Relaxed structures from a DFT study of these cases:
- H2 adsorbed on a full inhibitor layer of CF3COOH (bound by CF3COOH + NH2* → C2O2F3* + NH3; 3.4 per nm²) on amorphous Si3N4 with 4.3 NH2 and 4.3 NH per nm²
- the reaction C2F3O2* + H2 → CF3COOH + H* at a full inhibitor layer of CF3COOH (bound by CF3COOH + NH2* → C2O2F3* + NH3; 3.4 per nm²) on amorphous Si3N4 with 4.3 NH2 and 4.3 NH per nm²

They can include metastable forms and reference structures, such as a clean host or a free molecule. Learned potentials proposed many of the starting structures, and made any amorphous part.

A slab (C8F12H20N42O8Si31), relaxed in r2SCAN+rVV10 with the first 39 atoms held:
121
Lattice="10.7284 0 0 0.5929 10.8538 0 0 0 27.5" pbc="T T F"
H 2.188 4.547 6
H 5.754 2.33 6.18
H 10.494 4.261 6.169
H 3.997 7.335 6.398
H 6.981 8.052 6.417
H 3.483 2.948 6.589
H 6.258 10.457 6.727
H 5.228 4.859 6.786
Si 1.007 4.577 6.898
H 1.956 8.568 7.009
H 10.335 1.802 7.178
N 3.734 6.919 7.282
Si 5.192 1.868 7.478
N 3.711 2.662 7.536
N 8.811 6.255 7.483
H 2.967 10.382 7.474
N 5.474 0.144 7.553
H 8.732 0.884 7.605
H 11.187 8.916 7.608
N 0.959 6.191 7.706
Si 7.428 7.49 7.714
N 8.138 0.096 7.828
Si 4.791 5.75 7.882
Si 2.231 7.385 7.867
N 10.335 8.554 8.019
N 1.193 3.546 8.275
Si 10.277 6.88 8.401
N 3.258 10.443 8.433
Si 10.619 2.415 8.501
N 6.178 6.616 8.522
Si 6.697 0.455 8.707
N 6.376 2.136 8.839
Si 2.889 3.427 8.774
Si 9.291 9.658 8.783
Si 8.696 4.95 8.914
N 7.897 8.588 8.904
N 9.094 3.269 8.985
N 3.942 4.813 9.137
N 2.371 7.853 9.543
Si 2.262 0.798 9.613
N 0.543 1.146 9.569
Si 3.476 9.264 9.64
Si 7.49 3.034 9.838
N 9.804 5.957 9.786
N 7.27 4.741 9.885
N 3.092 2.263 9.987
N 4.974 8.649 10.041
Si 6.634 8.916 10.035
Si 6.415 6.198 10.213
N 7.107 10.528 10.341
N 9.648 10.527 10.307
Si 3.932 5.092 10.829
N 3.41 10.567 10.81
Si 10.526 0.263 10.903
Si 1.954 7.08 11.106
N 7.039 7.583 11.078
N 5.003 6.296 11.233
N 2.297 5.344 11.263
N 7.749 2.47 11.473
Si 10.03 5.753 11.453
Si 8.435 10.316 11.499
Si 3.673 2.451 11.603
N 4.66 3.799 11.646
Si 4.684 7.943 11.649
N 0.958 9.675 11.614
N 10.522 4.111 11.821
N 11.102 7.057 11.756
N 4.744 1.25 12.17
N 3.018 7.998 12.152
N 10.476 1.365 12.277
Si 9.409 2.78 12.32
Si 1.444 4.224 12.286
N 8.951 8.845 12.347
Si 4.367 10.699 12.262
Si 10.63 8.573 12.449
Si 6.441 1.695 12.479
N 2.217 2.698 12.532
N 8.705 6 12.499
Si 7.939 7.486 12.487
H 4.873 4.119 12.589
N 5.262 9.272 12.632
N 7.406 0.366 12.881
Si 2.121 9.364 12.869
Si 1.283 1.389 13.174
H 8.574 5.292 13.222
N 2.928 10.841 13.314
H 5.412 9.13 13.625
H 7.854 10.67 13.716
O 6.231 2.626 13.9
N 8.992 3.331 13.882
O 1.39 4.916 13.861
O 6.999 7.538 13.9
N 0.837 8.833 13.882
O 3.6 5.358 14.029
C 2.473 5.401 14.442
H 8.316 2.86 14.459
H 9.771 3.627 14.458
O 0.787 1.801 14.731
H 0.835 8.284 14.726
C 5.818 1.987 15
O 5.555 0.82 15.091
C 7.584 7.641 15.091
O 8.762 7.62 15.31
O 2.82 2.308 15.592
C 1.636 2.165 15.688
C 2.169 6.065 15.806
F 5.598 8.709 15.837
F 0.877 6.378 15.95
F 2.886 7.188 15.926
F 5.146 4.057 15.971
C 5.819 2.938 16.215
C 6.519 7.796 16.201
F 5.895 6.631 16.396
F 7.108 3.276 16.469
F 10.755 3.493 16.786
F 2.513 5.235 16.793
C 0.852 2.443 16.99
F 0.102 1.391 17.331
F 5.327 2.347 17.287
F 7.074 8.186 17.337
F 1.667 2.734 17.989

A slab (C8F12H22N42O8Si31), relaxed in r2SCAN+rVV10 with the first 39 atoms held:
123
Lattice="10.7284 0 0 0.5929 10.8538 0 0 0 27.5" pbc="T T F"
H 2.188 4.547 6
H 5.754 2.33 6.18
H 10.494 4.261 6.169
H 3.997 7.335 6.398
H 6.981 8.052 6.417
H 3.483 2.948 6.589
H 6.258 10.457 6.727
H 5.228 4.859 6.786
Si 1.007 4.577 6.898
H 1.956 8.568 7.009
H 10.335 1.802 7.178
N 3.734 6.919 7.282
Si 5.192 1.868 7.478
N 3.711 2.662 7.536
N 8.811 6.255 7.483
H 2.967 10.382 7.474
N 5.474 0.144 7.553
H 8.732 0.884 7.605
H 11.187 8.916 7.608
N 0.959 6.191 7.706
Si 7.428 7.49 7.714
N 8.138 0.096 7.828
Si 4.791 5.75 7.882
Si 2.231 7.385 7.867
N 10.335 8.554 8.019
N 1.193 3.546 8.275
Si 10.277 6.88 8.401
N 3.258 10.443 8.433
Si 10.619 2.415 8.501
N 6.178 6.616 8.522
Si 6.697 0.455 8.707
N 6.376 2.136 8.839
Si 2.889 3.427 8.774
Si 9.291 9.658 8.783
Si 8.696 4.95 8.914
N 7.897 8.588 8.904
N 9.094 3.269 8.985
N 3.942 4.813 9.137
N 2.371 7.853 9.543
Si 2.262 0.797 9.614
N 0.543 1.146 9.57
Si 3.476 9.264 9.64
Si 7.49 3.034 9.839
N 9.804 5.957 9.787
N 7.269 4.741 9.884
N 3.092 2.263 9.987
N 4.974 8.648 10.04
Si 6.633 8.916 10.035
Si 6.415 6.198 10.213
N 7.107 10.528 10.34
N 9.648 10.528 10.307
Si 3.932 5.092 10.828
N 3.41 10.566 10.81
Si 10.527 0.263 10.903
Si 1.954 7.079 11.106
N 7.039 7.583 11.078
N 5.002 6.296 11.233
N 2.296 5.344 11.261
N 7.75 2.471 11.473
Si 10.029 5.752 11.454
Si 8.434 10.316 11.499
Si 3.674 2.451 11.602
N 4.661 3.798 11.644
Si 4.684 7.943 11.649
N 0.958 9.675 11.613
N 10.522 4.111 11.823
N 11.101 7.056 11.757
N 4.744 1.25 12.168
N 3.017 7.997 12.152
N 10.477 1.363 12.28
Si 9.41 2.779 12.323
Si 1.445 4.224 12.286
N 8.952 8.845 12.345
Si 4.367 10.699 12.262
Si 10.63 8.572 12.449
Si 6.441 1.696 12.479
N 2.216 2.697 12.53
N 8.703 5.999 12.497
Si 7.939 7.487 12.487
H 4.874 4.118 12.588
N 5.262 9.271 12.631
N 7.404 0.366 12.878
Si 2.121 9.365 12.868
Si 1.284 1.389 13.175
H 8.572 5.294 13.223
N 2.928 10.841 13.313
H 5.418 9.13 13.624
H 7.867 10.681 13.721
O 6.23 2.627 13.9
N 8.994 3.325 13.886
O 1.394 4.918 13.861
O 7.005 7.546 13.904
N 0.835 8.835 13.882
O 3.607 5.346 14.026
C 2.481 5.396 14.441
H 8.329 2.838 14.464
H 9.772 3.624 14.461
O 0.794 1.801 14.735
H 0.837 8.279 14.723
C 5.818 1.988 14.999
O 5.552 0.823 15.09
C 7.602 7.651 15.089
O 8.781 7.614 15.296
H 9.486 10.624 15.503
O 2.832 2.319 15.575
C 1.65 2.171 15.684
C 2.185 6.066 15.803
F 5.602 8.702 15.829
F 2.897 7.194 15.91
H 8.402 0.007 16.011
F 5.191 4.072 15.975
F 0.892 6.375 15.956
C 5.836 2.936 16.217
C 6.552 7.827 16.209
F 7.132 3.241 16.476
F 5.96 6.656 16.462
F 10.77 3.486 16.796
F 2.541 5.243 16.792
C 0.879 2.445 16.993
F 0.143 1.387 17.345
F 5.327 2.353 17.286
F 7.118 8.275 17.318
F 1.704 2.746 17.982

A slab (C8F12H22N42O8Si31), relaxed in r2SCAN+rVV10 with the first 39 atoms held:
123
Lattice="10.7284 0 0 0.5929 10.8538 0 0 0 27.5" pbc="T T F"
H 2.188 4.547 6
H 5.754 2.33 6.18
H 10.494 4.261 6.169
H 3.997 7.335 6.398
H 6.981 8.052 6.417
H 3.483 2.948 6.589
H 6.258 10.457 6.727
H 5.228 4.859 6.786
Si 1.007 4.577 6.898
H 1.956 8.568 7.009
H 10.335 1.802 7.178
N 3.734 6.919 7.282
Si 5.192 1.868 7.478
N 3.711 2.662 7.536
N 8.811 6.255 7.483
H 2.967 10.382 7.474
N 5.474 0.144 7.553
H 8.732 0.884 7.605
H 11.187 8.916 7.608
N 0.959 6.191 7.706
Si 7.428 7.49 7.714
N 8.138 0.096 7.828
Si 4.791 5.75 7.882
Si 2.231 7.385 7.867
N 10.335 8.554 8.019
N 1.193 3.546 8.275
Si 10.277 6.88 8.401
N 3.258 10.443 8.433
Si 10.619 2.415 8.501
N 6.178 6.616 8.522
Si 6.697 0.455 8.707
N 6.376 2.136 8.839
Si 2.889 3.427 8.774
Si 9.291 9.658 8.783
Si 8.696 4.95 8.914
N 7.897 8.588 8.904
N 9.094 3.269 8.985
N 3.942 4.813 9.137
N 2.371 7.853 9.543
Si 2.26 0.797 9.612
N 0.539 1.139 9.562
Si 3.479 9.263 9.639
Si 7.495 3.032 9.833
N 9.803 5.958 9.785
N 7.27 4.74 9.884
N 3.085 2.264 9.99
N 4.977 8.647 10.04
Si 6.636 8.918 10.036
Si 6.418 6.198 10.213
N 7.106 10.53 10.346
N 9.644 10.516 10.316
Si 3.932 5.093 10.828
N 3.412 10.566 10.808
Si 10.525 0.257 10.898
Si 1.955 7.079 11.11
N 7.045 7.584 11.075
N 5.006 6.295 11.235
N 2.3 5.346 11.275
N 7.765 2.456 11.456
Si 10.028 5.752 11.451
Si 8.428 10.324 11.516
Si 3.667 2.452 11.607
N 4.659 3.796 11.635
Si 4.687 7.942 11.648
N 0.958 9.674 11.618
N 10.522 4.114 11.816
N 11.099 7.057 11.755
N 4.743 1.257 12.182
N 3.023 7.996 12.155
N 10.479 1.36 12.263
Si 9.419 2.774 12.312
Si 1.442 4.225 12.294
Si 4.368 10.703 12.259
N 8.947 8.849 12.374
Si 6.442 1.719 12.469
N 2.211 2.695 12.54
N 8.702 5.996 12.494
Si 7.936 7.484 12.49
Si 10.631 8.571 12.453
H 4.891 4.113 12.574
N 5.265 9.277 12.627
N 7.389 0.381 12.899
Si 2.123 9.361 12.869
Si 1.277 1.383 13.175
H 8.578 5.311 13.238
N 2.931 10.841 13.31
H 5.433 9.135 13.617
H 7.82 10.684 13.731
O 6.271 2.757 13.807
N 9.035 3.296 13.893
O 1.374 4.873 13.886
O 6.966 7.527 13.876
N 0.843 8.819 13.885
O 3.606 5.124 14.133
H 9.814 3.7 14.4
H 8.523 2.703 14.527
C 2.482 5.145 14.556
O 0.738 1.711 14.734
H 0.898 8.215 14.69
C 5.889 2.262 14.983
C 7.433 7.341 15.111
O 5.539 1.137 15.205
O 8.541 7.014 15.419
C 1.506 2.092 15.748
O 2.64 2.473 15.693
F 5.995 4.557 15.691
F 5.131 7.294 15.756
C 2.184 5.571 16.012
F 2.016 6.913 16.044
H 3.452 10.039 15.984
C 6.096 3.295 16.115
C 6.342 7.719 16.135
F 6.3 9.067 16.194
F 1.064 5.012 16.481
H 3.192 9.579 16.506
F 7.356 3.118 16.577
F 3.191 5.264 16.812
F 10.264 2.633 16.957
C 0.709 1.988 17.069
F 5.253 3.099 17.112
F 0.449 0.703 17.339
F 6.614 7.245 17.337
F 1.39 2.51 18.076

A slab (C8F12H20N42O8Si31), relaxed in r2SCAN+rVV10 with the first 39 atoms held:
121
Lattice="10.7284 0 0 0.5929 10.8538 0 0 0 27.5" pbc="T T F"
H 2.188 4.547 6
H 5.754 2.33 6.18
H 10.494 4.261 6.169
H 3.997 7.335 6.398
H 6.981 8.052 6.417
H 3.483 2.948 6.589
H 6.258 10.457 6.727
H 5.228 4.859 6.786
Si 1.007 4.577 6.898
H 1.956 8.568 7.009
H 10.335 1.802 7.178
N 3.734 6.919 7.282
Si 5.192 1.868 7.478
N 3.711 2.662 7.536
N 8.811 6.255 7.483
H 2.967 10.382 7.474
N 5.474 0.144 7.553
H 8.732 0.884 7.605
H 11.187 8.916 7.608
N 0.959 6.191 7.706
Si 7.428 7.49 7.714
N 8.138 0.096 7.828
Si 4.791 5.75 7.882
Si 2.231 7.385 7.867
N 10.335 8.554 8.019
N 1.193 3.546 8.275
Si 10.277 6.88 8.401
N 3.258 10.443 8.433
Si 10.619 2.415 8.501
N 6.178 6.616 8.522
Si 6.697 0.455 8.707
N 6.376 2.136 8.839
Si 2.889 3.427 8.774
Si 9.291 9.658 8.783
Si 8.696 4.95 8.914
N 7.897 8.588 8.904
N 9.094 3.269 8.985
N 3.942 4.813 9.137
N 2.371 7.853 9.543
Si 2.263 0.798 9.614
N 0.543 1.143 9.563
Si 3.479 9.263 9.639
Si 7.49 3.034 9.834
N 9.802 5.96 9.784
N 7.269 4.741 9.885
N 3.08 2.271 10.001
N 4.976 8.646 10.039
Si 6.635 8.916 10.036
Si 6.416 6.198 10.213
N 7.107 10.529 10.342
N 9.649 10.526 10.306
Si 3.93 5.092 10.829
N 3.419 10.567 10.805
Si 10.529 0.261 10.899
Si 1.957 7.08 11.109
N 7.039 7.583 11.079
N 5.003 6.294 11.233
N 2.298 5.343 11.269
Si 10.034 5.753 11.447
N 7.749 2.465 11.464
Si 8.437 10.316 11.499
Si 3.663 2.453 11.62
Si 4.688 7.942 11.649
N 0.962 9.673 11.61
N 4.651 3.801 11.657
N 10.526 4.106 11.79
N 11.104 7.058 11.754
N 4.744 1.255 12.183
N 3.022 7.998 12.153
N 10.48 1.367 12.266
Si 9.415 2.781 12.301
Si 1.437 4.224 12.289
N 8.953 8.845 12.344
Si 4.37 10.698 12.259
Si 10.633 8.572 12.449
Si 6.446 1.697 12.475
N 8.714 6.001 12.496
Si 7.944 7.485 12.485
N 2.216 2.7 12.575
H 4.87 4.128 12.596
N 5.267 9.273 12.631
N 7.408 0.367 12.881
Si 2.124 9.365 12.868
Si 1.277 1.38 13.198
H 8.574 5.279 13.206
N 2.931 10.842 13.303
H 5.414 9.131 13.626
H 7.869 10.677 13.721
N 9.001 3.364 13.849
O 6.262 2.643 13.895
O 1.332 4.91 13.857
O 7.002 7.523 13.897
N 0.838 8.84 13.881
O 3.538 5.327 14.109
H 8.322 2.909 14.433
H 9.787 3.655 14.418
C 2.404 5.319 14.51
O 0.757 1.798 14.733
H 0.842 8.301 14.733
C 5.881 2.018 15.01
O 5.59 0.859 15.119
C 7.585 7.628 15.09
O 8.762 7.66 15.308
C 0.617 1.072 15.85
C 2.045 5.767 15.943
F 5.556 8.586 15.863
F 0.872 6.415 15.981
F 8.993 1.184 16.056
F 4.861 3.846 16.118
O 1.273 0.148 16.211
C 5.877 2.982 16.22
C 6.513 7.7 16.2
F 7.022 3.685 16.261
F 5.938 6.502 16.346
F 2.985 6.564 16.435
C 10.134 1.59 16.663
F 10.107 2.93 16.718
F 1.943 4.68 16.722
F 5.755 2.305 17.35
F 7.045 8.069 17.352
F 10.141 1.112 17.893

A slab (C6F9H21N42O6Si31), relaxed in r2SCAN+rVV10 with the first 39 atoms held:
115
Lattice="10.7284 0 0 0.5929 10.8538 0 0 0 27.5" pbc="T T F"
H 2.188 4.547 6
H 5.754 2.33 6.18
H 10.494 4.261 6.169
H 3.997 7.335 6.398
H 6.981 8.052 6.417
H 3.483 2.948 6.589
H 6.258 10.457 6.727
H 5.228 4.859 6.786
Si 1.007 4.577 6.898
H 1.956 8.568 7.009
H 10.335 1.802 7.178
N 3.734 6.919 7.282
Si 5.192 1.868 7.478
N 3.711 2.662 7.536
N 8.811 6.255 7.483
H 2.967 10.382 7.474
N 5.474 0.144 7.553
H 8.732 0.884 7.605
H 11.187 8.916 7.608
N 0.959 6.191 7.706
Si 7.428 7.49 7.714
N 8.138 0.096 7.828
Si 4.791 5.75 7.882
Si 2.231 7.385 7.867
N 10.335 8.554 8.019
N 1.193 3.546 8.275
Si 10.277 6.88 8.401
N 3.258 10.443 8.433
Si 10.619 2.415 8.501
N 6.178 6.616 8.522
Si 6.697 0.455 8.707
N 6.376 2.136 8.839
Si 2.889 3.427 8.774
Si 9.291 9.658 8.783
Si 8.696 4.95 8.914
N 7.897 8.588 8.904
N 9.094 3.269 8.985
N 3.942 4.813 9.137
N 2.371 7.853 9.543
Si 2.259 0.797 9.613
N 0.54 1.135 9.554
Si 3.48 9.265 9.639
Si 7.498 3.031 9.828
N 9.801 5.959 9.786
N 7.27 4.738 9.885
N 3.082 2.265 9.993
N 4.978 8.647 10.039
Si 6.638 8.918 10.038
Si 6.418 6.197 10.213
N 7.106 10.532 10.349
N 9.646 10.51 10.316
Si 3.93 5.095 10.827
N 3.413 10.567 10.809
Si 10.53 0.252 10.895
Si 1.952 7.081 11.113
N 7.05 7.581 11.073
N 5.006 6.295 11.237
N 2.301 5.347 11.286
N 7.774 2.445 11.443
Si 10.025 5.749 11.452
Si 8.431 10.331 11.518
Si 3.658 2.454 11.614
N 4.654 3.797 11.63
Si 4.684 7.944 11.646
N 0.961 9.668 11.617
N 10.515 4.109 11.81
N 11.095 7.055 11.756
N 4.739 1.261 12.196
N 10.479 1.351 12.248
N 3.022 7.993 12.159
Si 9.43 2.755 12.302
Si 1.437 4.216 12.293
Si 4.36 10.705 12.265
N 8.946 8.856 12.38
Si 6.442 1.726 12.451
N 8.701 5.998 12.502
Si 7.937 7.489 12.489
Si 10.631 8.571 12.453
N 2.214 2.697 12.554
H 4.908 4.111 12.562
N 5.267 9.278 12.624
N 7.384 0.392 12.905
Si 2.124 9.365 12.872
Si 1.26 1.393 13.239
H 8.574 5.321 13.25
N 2.934 10.833 13.322
H 5.41 9.127 13.615
O 6.3 2.84 13.728
H 7.8 10.688 13.73
N 9.076 3.23 13.91
O 1.323 4.88 13.875
O 6.964 7.534 13.875
N 0.844 8.816 13.887
O 3.538 4.955 14.32
H 9.845 3.676 14.396
H 8.623 2.584 14.538
H 0.838 1.751 14.604
C 2.384 5.064 14.638
H 0.888 8.203 14.687
C 5.927 2.477 14.944
C 7.455 7.449 15.109
O 5.564 1.387 15.292
F 6.273 4.818 15.383
O 8.583 7.201 15.42
F 5.147 7.43 15.757
C 6.123 3.623 15.965
C 1.951 5.42 16.078
F 1.121 6.478 16.079
C 6.365 7.837 16.133
F 6.339 9.186 16.194
F 1.291 4.382 16.613
F 7.247 3.364 16.66
F 5.107 3.681 16.816
F 2.995 5.704 16.839
F 6.632 7.357 17.335
